Relaxed point defects in BaO2 (I4/mmm)

Each is one defect in a periodic cell, named by the atoms that it adds and removes. Nearby atoms may have rearranged, and its site needn't be the most stable one. Unless it was free, the lattice is the bulk crystal's, which may come from another functional.

One O vacancy (Ba20O39), relaxed in r2SCAN+rVV10:
59
Lattice="7.5818 3.7909 -6.8122 -3.7909 7.5818 -6.8122 -3.7909 7.5818 6.8122" pbc="T T T"
Ba 1.915 9.491 -10.198
Ba 1.91 13.248 -10.198
O 3.798 7.57 -9.466
O -0.012 11.365 -9.466
O 1.903 9.479 -7.56
O 1.897 13.261 -7.56
O 5.696 5.678 -7.522
O -1.904 9.467 -7.522
Ba 0.005 7.582 -6.802
Ba 3.795 7.576 -6.794
Ba -0.006 11.369 -6.794
Ba 0 15.159 -6.802
O 1.895 5.686 -6.059
O 1.908 9.49 -6.082
O -1.895 13.268 -6.059
O 1.909 13.256 -6.082
O 5.714 5.659 -6.043
O -1.923 9.45 -6.043
O 3.786 3.785 -4.133
O 0.005 7.588 -4.133
O 3.774 7.591 -4.136
O -3.797 11.377 -4.133
O 0.009 11.39 -4.136
O 0.006 15.159 -4.133
Ba -1.91 5.706 -3.386
Ba 1.895 5.686 -3.392
Ba -1.915 9.463 -3.386
Ba 1.89 9.488 -3.406
Ba -1.895 13.268 -3.392
Ba 1.906 13.274 -3.406
O -3.791 7.582 -3.233
O 0.014 3.776 -2.657
O 0.012 7.589 -2.653
O 3.777 7.597 -2.657
O -3.798 11.385 -2.653
O 0.015 11.386 -2.657
O -3.806 15.15 -2.657
O -1.897 5.694 -0.748
O 1.895 5.686 -0.726
O -1.903 9.476 -0.748
O 1.904 9.487 -0.71
O -5.696 13.277 -0.71
O -1.895 13.268 -0.726
Ba -3.791 7.582 -0.09
Ba 0 3.796 0.01
Ba 0.006 7.586 0.019
Ba -3.795 11.379 0.019
Ba -0.005 11.373 0.01
O -1.909 5.699 0.73
O -1.908 9.464 0.73
O 1.923 9.505 0.769
O -5.714 13.296 0.769
O -3.791 7.582 2.665
O -0.009 7.565 2.677
O -3.774 11.364 2.677
Ba -1.906 5.681 3.406
Ba -1.89 9.466 3.406
O -3.791 7.582 4.148
Ba -3.791 7.582 6.791
